Relaxed point defects in MgZrO3 (R3c)

Each is one defect in a periodic cell, named by the atoms that it adds and removes. Nearby atoms may have rearranged, and its site needn't be the most stable one. Unless it was free, the lattice is the bulk crystal's, which may come from another functional.

One Zr vacancy (Mg16O48Zr15), relaxed in r2SCAN:
79
Lattice="5.288 9.1591 0 0 -18.3181 0 0 6.106 -9.491" pbc="T T T"
Mg 2.663 1.515 -9.489
Mg 5.285 -3.038 -9.229
Zr 2.635 -1.548 -8.857
Zr 0.023 3.064 -8.864
Zr 5.277 3.094 -8.864
Zr 2.633 7.647 -8.869
O 0.845 -10.67 -8.161
O 0.917 4.624 -8.221
O 3.573 -3.057 -8.146
O 1.079 -7.558 -7.99
O 0.785 -4.428 -7.963
O 0.758 -1.673 -7.996
O 1.076 1.504 -7.992
O 3.469 2.88 -7.953
O 3.663 6.115 -7.951
O 3.444 9.338 -7.988
O 3.474 -6.237 -7.938
O 3.47 0.093 -7.935
Mg 0.087 -9.131 -7.251
Mg 2.755 -4.482 -7.13
Mg 2.51 4.594 -7.115
Mg 5.284 9.158 -7.129
Zr 2.666 -7.622 -6.505
Zr 2.639 1.488 -6.489
Zr 5.275 6.118 -6.504
O 1.502 -9.189 -5.638
O 1.957 -5.907 -5.609
O 4.559 -4.459 -5.576
O 1.873 -3.195 -5.613
O 1.576 -0.033 -5.61
O 4.503 1.257 -5.609
O 1.899 3.128 -5.56
O 4.153 4.65 -5.6
O 1.524 5.791 -5.556
O 4.436 7.766 -5.61
O 4.487 10.555 -5.606
O 0.052 -12.376 -5.464
Mg 2.543 -10.727 -4.762
Mg 0.006 -6.053 -4.795
Mg 0.066 3.034 -4.691
Mg 2.468 -1.548 -4.621
Zr 2.621 -4.568 -4.055
Zr 5.219 9.169 -4.097
Zr 0.094 -9.005 -3.998
Zr 2.654 4.5 -4.025
O 1.013 -10.655 -3.282
O 3.386 -9.278 -3.267
O 0.89 -7.388 -3.27
O 3.728 -6.059 -3.252
O 0.775 -4.696 -3.282
O 3.416 -2.881 -3.27
O 3.485 -0.206 -3.337
O 3.75 2.981 -3.284
O 3.373 6.255 -3.283
O 0.83 -13.916 -3.191
O 1.003 -1.502 -3.221
O 0.787 1.647 -3.237
Mg 5.284 -3.046 -2.432
Mg 2.658 1.483 -2.396
Mg 5.238 6.121 -2.383
Mg 2.695 -7.58 -2.342
Zr 0.039 -15.285 -1.677
Zr 2.643 -10.642 -1.716
Zr 0.004 -6.078 -1.701
Zr 2.6 -1.539 -1.675
O 1.586 -12.163 -0.878
O 1.779 -8.98 -0.943
O 4.219 -7.62 -0.892
O 1.848 -6.215 -0.9
O 4.512 -4.445 -0.855
O 1.605 -3.127 -0.947
O 4.459 -1.665 -0.867
O 1.884 0.171 -0.917
O 4.279 1.516 -0.935
O 1.919 2.954 -0.936
O 4.46 4.728 -0.921
O 4.466 7.466 -0.904
Mg 2.643 -13.696 -0.013
Mg 5.271 0.015 -0.004
